Relaxed structures: R-3m MgCN2(01-12) on P63/mmc BaAgSb(0001)

5 cells of MgCN2(01-12) on 4 of BaAgSb(0001), with [01-1-1] along [2-1-10]; the film is strained by +3.5% and −4.3% in the plane and +1.4% along its normal. The learned potential PET-MAD placed the film on the substrate, for up to three pairs of terminations. DFT then relaxed up to 6 Å on each side of the interface, with the rest of the substrate held and the rest of the film rigid, and the same atoms of each slab alone.

The interface (20 Ag, 20 Ba, 35 C, 35 Mg, 70 N and 20 Sb atoms), relaxed in r2SCAN+rVV10:
200
Lattice="-2.422 4.1951 0 -14.5322 -8.3902 0 0 0 56" pbc="T T F"
Ba -7.384 -4.26 6.96
Ba -0.118 -0.065 6.96
Sb -14.531 -5.591 8.747
Sb -7.264 -1.396 8.747
Ag -12.046 -6.955 8.787
Ag -4.78 -2.76 8.787
Sb -9.678 -5.586 8.986
Ag -9.733 -2.823 9.027
Sb -2.412 -1.391 8.986
Ag -2.467 1.372 9.027
Ba -14.51 -8.376 11.207
Ba -12.139 -4.209 11.153
Ba -7.244 -4.18 11.207
Ba -4.873 -0.014 11.153
Sb -12.11 -6.992 13.494
Ag -14.532 -5.593 13.494
Ag -9.688 -5.593 13.494
Sb -9.688 -2.797 13.494
Sb -4.844 -2.797 13.494
Ag -7.266 -1.398 13.494
Ag -2.422 -1.398 13.494
Sb -2.422 1.398 13.494
Ba -12.11 -4.195 15.796
Ba -7.266 -4.195 15.796
Ba -4.844 0 15.796
Ba 0 0 15.796
Ag -12.11 -6.992 18.098
Sb -14.532 -5.593 18.098
Sb -9.688 -5.593 18.098
Ag -9.688 -2.797 18.098
Ag -4.844 -2.797 18.098
Sb -7.266 -1.398 18.098
Sb -2.422 -1.398 18.098
Ag -2.422 1.398 18.098
Ba -12.11 -4.195 20.4
Ba -7.266 -4.195 20.4
Ba -4.844 0 20.4
Ba 0 0 20.4
Sb -12.11 -6.992 22.702
Ag -14.532 -5.593 22.702
Ag -9.688 -5.593 22.702
Sb -9.688 -2.797 22.702
Sb -4.844 -2.797 22.702
Ag -7.266 -1.398 22.702
Ag -2.422 -1.398 22.702
Sb -2.422 1.398 22.702
Ba -12.092 -4.187 25.023
Ba -4.822 0.017 24.986
Ba -7.299 -4.211 25.057
Ba -0.005 -0.002 25.08
Ag -4.882 -2.808 27.206
Sb -7.28 -1.396 27.194
Sb -14.522 -5.588 27.275
Ag -14.553 -2.812 27.304
Ag -9.638 -2.774 27.473
Sb -2.391 -1.368 27.531
Ag -2.367 1.44 27.462
Sb -12.069 -1.381 27.583
Ba -4.978 -0.07 29.226
Ba -12.195 -4.261 29.353
N -13.262 -5.416 32.025
N -10.464 -3.787 32.031
N -7.495 -2.071 32.076
N -4.598 -0.424 32.071
N -1.7 1.28 32.08
C -13.846 -4.469 32.524
C -10.989 -2.808 32.53
C -8.064 -1.113 32.55
Mg -14.174 -7.335 32.579
Mg -8.35 -3.972 32.569
Mg -2.495 -0.611 32.626
C -5.154 0.546 32.562
C -2.251 2.249 32.55
Mg -11.231 -5.673 32.701
Mg -5.472 -2.328 32.669
N -14.433 -3.504 33.022
N -11.528 -1.818 33.037
N -8.643 -0.133 33.04
N -5.72 1.529 33.041
N -2.815 3.238 33.041
N -14.347 -6.966 34.686
N -11.45 -5.315 34.739
N -8.566 -3.627 34.684
N -5.638 -1.951 34.73
N -2.739 -0.274 34.71
C -14.907 -6.025 35.227
Mg -14.677 -3.11 35.22
C -9.11 -2.678 35.227
Mg -11.749 -1.419 35.219
Mg -8.866 0.248 35.206
C -3.291 0.679 35.24
Mg -5.948 1.938 35.227
Mg -3.037 3.615 35.2
C -12.007 -4.358 35.255
C -6.196 -0.997 35.252
N -15.466 -5.083 35.767
N -12.563 -3.404 35.771
N -9.655 -1.729 35.77
N -6.752 -0.045 35.773
N -3.843 1.631 35.769
N -12.48 -6.849 37.357
N -9.573 -5.172 37.357
N -6.667 -3.493 37.357
N -3.76 -1.815 37.357
N -0.854 -0.137 37.357
C -13.07 -5.915 37.873
Mg -15.733 -4.657 37.873
C -10.163 -4.237 37.873
Mg -12.826 -2.979 37.873
C -7.257 -2.559 37.873
Mg -9.92 -1.301 37.873
C -4.351 -0.881 37.873
Mg -7.013 0.377 37.873
C -1.444 0.797 37.873
Mg -4.107 2.055 37.873
N -13.659 -4.979 38.391
N -10.752 -3.301 38.391
N -7.846 -1.623 38.391
N -4.939 0.055 38.391
N -2.033 1.733 38.391
N -15.858 -4.354 40.002
N -12.952 -2.675 40.002
N -10.046 -0.997 40.002
N -7.139 0.681 40.002
N -4.233 2.359 40.002
C -14.027 -7.614 40.518
C -11.12 -5.936 40.518
Mg -13.783 -4.678 40.518
C -8.214 -4.258 40.518
Mg -10.876 -3 40.518
C -5.307 -2.58 40.518
Mg -7.97 -1.322 40.518
C -2.401 -0.902 40.518
Mg -5.064 0.356 40.518
Mg -2.157 2.034 40.518
N -14.615 -6.678 41.035
N -11.709 -5 41.035
N -8.803 -3.322 41.035
N -5.896 -1.644 41.035
N -2.99 0.034 41.035
N -13.909 -4.375 42.647
N -11.002 -2.697 42.647
N -8.096 -1.019 42.647
N -5.189 0.66 42.647
N -2.283 2.337 42.647
Mg -14.739 -6.377 43.163
Mg -11.833 -4.699 43.163
C -14.499 -3.44 43.163
Mg -8.927 -3.021 43.163
C -11.592 -1.762 43.163
Mg -6.02 -1.343 43.163
C -8.686 -0.084 43.163
Mg -3.114 0.335 43.163
C -5.779 1.594 43.163
C -2.873 3.272 43.163
N -12.666 -6.699 43.68
N -9.759 -5.021 43.68
N -6.853 -3.343 43.68
N -3.946 -1.665 43.68
N -1.04 0.013 43.68
N -15.016 -5.936 45.255
N -12.11 -4.258 45.255
N -9.203 -2.58 45.255
N -6.297 -0.902 45.255
N -3.39 0.776 45.255
Mg -12.909 -6.238 45.825
C -15.569 -4.987 45.782
Mg -10.003 -4.56 45.825
C -12.663 -3.309 45.782
Mg -7.096 -2.882 45.825
C -9.756 -1.631 45.782
Mg -4.19 -1.204 45.825
C -6.85 0.047 45.782
Mg -1.283 0.474 45.825
C -3.944 1.725 45.782
N -16.12 -4.038 46.313
N -13.214 -2.36 46.313
N -10.307 -0.682 46.313
N -7.401 0.996 46.313
N -4.494 2.674 46.313
N -13.137 -5.845 47.997
N -10.23 -4.167 47.997
N -7.324 -2.489 47.997
N -4.418 -0.811 47.997
N -1.511 0.867 47.997
Mg -13.9 -7.884 48.389
Mg -10.994 -6.206 48.389
Mg -8.088 -4.528 48.389
Mg -5.181 -2.85 48.389
Mg -2.275 -1.172 48.389
C -13.707 -4.864 48.491
C -10.8 -3.186 48.491
C -7.894 -1.508 48.491
C -4.987 0.17 48.491
C -2.081 1.848 48.491
N -14.264 -3.898 48.961
N -11.358 -2.22 48.961
N -8.451 -0.542 48.961
N -5.545 1.136 48.961
N -2.638 2.814 48.961

The strained slab of R-3m MgCN2(01-12) alone (35 C, 35 Mg and 70 N atoms), relaxed in r2SCAN+rVV10:
140
Lattice="-2.422 4.1951 0 -14.5322 -8.3902 0 0 0 30.24" pbc="T T F"
N -13.307 -5.451 6.663
N -10.4 -3.773 6.663
N -7.494 -2.095 6.663
N -4.587 -0.417 6.663
N -1.681 1.261 6.663
C -13.866 -4.485 7.141
C -10.96 -2.807 7.141
C -8.053 -1.129 7.141
C -5.147 0.549 7.141
C -2.24 2.227 7.141
Mg -14.157 -7.336 7.255
Mg -11.251 -5.658 7.255
Mg -8.344 -3.98 7.255
Mg -5.438 -2.302 7.255
Mg -2.531 -0.624 7.255
N -14.436 -3.501 7.634
N -11.529 -1.823 7.634
N -8.623 -0.145 7.634
N -5.716 1.533 7.634
N -2.81 3.211 7.634
N -14.353 -6.994 9.324
N -11.446 -5.316 9.324
N -8.54 -3.638 9.324
N -5.634 -1.96 9.324
N -2.727 -0.282 9.324
Mg -14.659 -3.114 9.815
Mg -11.753 -1.436 9.815
Mg -8.846 0.242 9.815
Mg -5.94 1.92 9.815
Mg -3.033 3.598 9.815
C -14.908 -6.041 9.851
C -12.001 -4.364 9.851
C -9.095 -2.685 9.85
C -6.188 -1.007 9.85
C -3.282 0.671 9.851
N -15.462 -5.09 10.376
N -12.556 -3.412 10.376
N -9.649 -1.733 10.376
N -6.743 -0.055 10.376
N -3.836 1.623 10.376
N -12.476 -6.851 11.96
N -9.569 -5.173 11.96
N -6.663 -3.495 11.96
N -3.756 -1.817 11.96
N -0.85 -0.139 11.96
C -13.066 -5.916 12.477
Mg -15.728 -4.659 12.477
C -10.159 -4.239 12.477
Mg -12.822 -2.981 12.477
C -7.253 -2.56 12.477
Mg -9.915 -1.302 12.477
C -4.346 -0.882 12.477
Mg -7.009 0.376 12.477
C -1.44 0.796 12.477
Mg -4.103 2.054 12.477
N -13.654 -4.981 12.994
N -10.748 -3.303 12.994
N -7.842 -1.625 12.994
N -4.935 0.053 12.994
N -2.029 1.732 12.994
N -15.854 -4.355 14.605
N -12.948 -2.677 14.605
N -10.041 -0.999 14.605
N -7.135 0.679 14.605
N -4.228 2.357 14.605
C -14.022 -7.616 15.121
C -11.116 -5.938 15.121
Mg -13.778 -4.68 15.121
C -8.209 -4.26 15.121
Mg -10.872 -3.002 15.121
C -5.303 -2.582 15.121
Mg -7.966 -1.324 15.121
C -2.396 -0.903 15.121
Mg -5.059 0.354 15.121
Mg -2.153 2.032 15.121
N -14.611 -6.68 15.638
N -11.705 -5.002 15.638
N -8.798 -3.324 15.638
N -5.892 -1.646 15.638
N -2.985 0.032 15.638
N -13.904 -4.376 17.25
N -10.998 -2.698 17.25
N -8.091 -1.02 17.25
N -5.185 0.658 17.25
N -2.279 2.336 17.25
Mg -14.735 -6.379 17.766
Mg -11.829 -4.701 17.766
C -14.494 -3.442 17.766
Mg -8.922 -3.023 17.766
C -11.588 -1.764 17.766
Mg -6.016 -1.345 17.766
C -8.682 -0.085 17.766
Mg -3.109 0.333 17.766
C -5.775 1.593 17.766
C -2.869 3.271 17.766
N -12.661 -6.701 18.283
N -9.755 -5.023 18.283
N -6.848 -3.345 18.283
N -3.942 -1.667 18.283
N -1.036 0.011 18.283
N -15.012 -5.937 19.858
N -12.105 -4.26 19.858
N -9.199 -2.581 19.858
N -6.292 -0.903 19.858
N -3.386 0.775 19.858
Mg -12.905 -6.24 20.429
C -15.565 -4.988 20.385
Mg -9.998 -4.562 20.429
C -12.659 -3.31 20.385
Mg -7.092 -2.884 20.429
C -9.752 -1.632 20.385
Mg -4.185 -1.206 20.429
C -6.846 0.046 20.385
Mg -1.279 0.473 20.429
C -3.939 1.724 20.385
N -16.116 -4.04 20.916
N -13.209 -2.362 20.916
N -10.303 -0.684 20.916
N -7.396 0.994 20.916
N -4.49 2.672 20.916
N -13.133 -5.847 22.601
N -10.226 -4.169 22.601
N -7.32 -2.491 22.601
N -4.413 -0.813 22.601
N -1.507 0.865 22.601
Mg -13.896 -7.886 22.992
Mg -10.99 -6.208 22.992
Mg -8.083 -4.53 22.992
Mg -5.177 -2.852 22.992
Mg -2.27 -1.174 22.992
C -13.702 -4.866 23.094
C -10.796 -3.188 23.094
C -7.89 -1.51 23.094
C -4.983 0.168 23.094
C -2.077 1.846 23.094
N -14.26 -3.899 23.564
N -11.353 -2.221 23.564
N -8.447 -0.543 23.564
N -5.541 1.135 23.564
N -2.634 2.813 23.564
